Relaxed structures from a DFT study of Cd on Al's site at the intrinsic stacking fault on (111) in AlP (F-43m)

They can include metastable forms, forms that only their symmetry keeps from distorting, and reference structures, such as a clean host or a free molecule. Many lattices were held, and may come from another functional. Learned potentials proposed many of the starting structures, and made any amorphous part.

A periodic cell with the fault and a point defect at one site (95 Al, 1 Cd and 96 P atoms, charge -1), relaxed in r2SCAN:
192
Lattice="11.6084 -6.7021 0 0 13.4042 0 0 0 25.2968" pbc="T T T"
P 9.678 -3.352 2.356
P 5.804 -3.35 2.357
P 3.865 -0.001 2.355
P 7.739 0.002 2.361
P 1.93 3.35 2.355
P 5.804 3.353 2.357
P 9.673 3.357 2.355
P 0 6.704 2.357
P 3.869 6.704 2.361
P 7.743 6.701 2.356
P 1.935 10.06 2.355
P 0 0.002 2.516
Al 7.743 -4.469 3.137
Al 5.799 -1.113 3.14
Al 9.674 -1.121 3.14
Al 3.865 2.233 3.137
Al 7.743 2.239 3.14
Al 1.934 5.581 3.14
Al 5.809 5.589 3.14
Al 0 8.943 3.136
Al 3.865 8.941 3.14
Al 1.929 -1.112 3.175
Al 0 2.23 3.175
Al 9.679 5.59 3.175
P 7.74 -4.467 5.516
P 1.951 -1.125 5.549
P 5.805 -1.117 5.518
P 9.674 -1.111 5.518
P 3.866 2.235 5.515
P 7.734 2.236 5.518
P -0.001 2.257 5.55
P 1.932 5.591 5.518
P 5.801 5.585 5.518
P 9.655 5.577 5.549
P -0.001 8.941 5.515
P 3.872 8.938 5.518
Al 9.675 -5.584 6.307
Al 3.879 -2.237 6.32
Al 7.741 -2.233 6.301
Al 1.932 1.118 6.307
Al 5.801 1.118 6.3
Al 9.672 1.123 6.3
Al -0.001 4.482 6.32
Al 3.865 4.469 6.3
Al 7.728 4.465 6.321
Al 1.934 7.825 6.3
Al 5.806 7.82 6.301
Al -0.001 11.175 6.307
P 9.671 -5.582 8.681
P 3.875 -2.236 8.69
P 7.739 -2.232 8.675
P 11.607 -2.223 8.69
P 1.935 1.12 8.681
P 5.802 1.118 8.675
P 9.672 1.121 8.675
P 3.866 4.47 8.675
P 7.73 4.466 8.69
P 11.607 4.469 8.681
P 1.934 7.823 8.675
P 5.804 7.82 8.676
Al 11.607 -6.7 9.47
Al 5.809 -3.352 9.475
Al 9.672 -3.348 9.472
Al 3.869 0.002 9.471
Al 7.738 0.002 9.468
Al 11.607 0.009 9.475
Al 5.797 3.35 9.475
Al 1.933 3.354 9.471
Al 9.671 3.353 9.471
Al 3.868 6.704 9.468
Al 7.737 6.704 9.472
Al 1.934 10.055 9.471
P 11.607 -6.701 11.848
P 9.672 -3.35 11.849
P 3.869 0.002 11.848
P 7.738 0.001 11.846
P 1.935 3.352 11.848
P 9.673 3.352 11.848
P 3.868 6.703 11.846
P 7.737 6.704 11.849
P 1.933 10.054 11.848
P 5.806 -3.351 11.852
P 5.801 3.351 11.851
P -0.001 6.706 11.851
Al 9.673 -5.584 12.643
Al 3.868 -2.233 12.638
Al 7.739 -2.232 12.644
Al 1.933 1.118 12.643
Al 5.804 1.117 12.644
Al 9.671 1.119 12.644
Al -0.001 4.469 12.638
Al 3.867 4.47 12.644
Al 7.738 4.469 12.638
Al 1.935 7.821 12.644
Al 5.803 7.819 12.644
Al -0.001 11.172 12.642
P 9.674 -5.585 15.017
P 3.867 -2.232 15.011
P 7.739 -2.233 15.018
P 1.934 1.117 15.017
P 5.805 1.117 15.018
P 9.673 1.117 15.018
P 0 4.465 15.011
P 3.869 4.469 15.018
P 7.742 4.47 15.011
P 1.936 7.819 15.018
P 5.804 7.819 15.018
P 0 11.171 15.017
Al 9.675 -3.351 15.808
Al 5.8 -3.348 15.802
Al 0 0 15.812
Al 3.869 -0.001 15.807
Al 7.739 0 15.812
Al 1.934 3.351 15.807
Al 5.809 3.354 15.802
Al 9.674 3.352 15.807
Al 0 6.697 15.801
Al 3.87 6.702 15.812
Al 7.74 6.702 15.808
Al 1.935 10.054 15.807
P 9.675 -3.354 18.172
P 5.795 -3.346 18.164
P 0.001 -0.001 18.177
P 3.869 0 18.171
P 7.74 -0.001 18.178
P 1.936 3.348 18.171
P 5.815 3.356 18.164
P 9.677 3.351 18.171
P 0.001 6.689 18.164
P 3.871 6.701 18.178
P 7.742 6.702 18.172
P 1.934 10.053 18.171
Al 7.729 -4.462 18.953
Al 1.935 -1.118 18.977
Al 5.802 -1.115 18.969
Al 9.675 -1.123 18.969
Al 0.001 2.232 18.977
Al 3.882 2.24 18.952
Al 7.744 2.235 18.969
Al 1.936 5.58 18.969
Al 5.809 5.587 18.969
Al 9.676 5.585 18.977
Al 0.001 8.922 18.952
Al 3.867 8.937 18.969
P 7.722 -4.459 21.306
P 1.931 -1.115 21.338
P 5.8 -1.113 21.335
P 9.674 -1.125 21.334
P 0.001 2.227 21.338
P 3.889 2.243 21.306
P 7.747 2.236 21.334
P 1.937 5.577 21.334
P 5.811 5.589 21.335
P 9.681 5.587 21.338
P 0.002 8.914 21.305
P 3.864 8.938 21.334
Al 9.649 -5.571 22.124
Al 3.863 -2.23 22.132
Al 7.733 -2.235 22.126
Al 1.962 1.131 22.124
Al 5.809 1.123 22.126
Al 9.679 1.11 22.126
Al 0.001 4.457 22.132
Al 3.878 4.467 22.126
Al 7.749 4.472 22.132
Al 1.932 7.812 22.126
Al 5.802 7.825 22.126
Al 0.002 11.14 22.124
P 9.554 -5.515 24.444
P 2.053 1.185 24.445
P 0.001 11.033 24.445
P 3.86 -2.228 24.499
P 7.719 -2.216 24.495
P 5.831 1.126 24.494
P 9.669 1.091 24.494
P 0.001 4.457 24.499
P 3.89 4.486 24.494
P 7.749 4.474 24.5
P 1.941 7.793 24.494
P 5.779 7.828 24.495
Cd 11.606 -6.702 25.29
Al 5.794 -3.344 25.278
Al 9.649 -3.347 25.27
Al 3.886 0.021 25.269
Al 7.74 0 25.281
Al 9.684 3.328 25.269
Al 1.961 3.354 25.269
Al 5.816 3.358 25.278
Al 0.001 6.69 25.277
Al 3.87 6.702 25.281
Al 7.723 6.722 25.27
Al 1.926 10.029 25.269
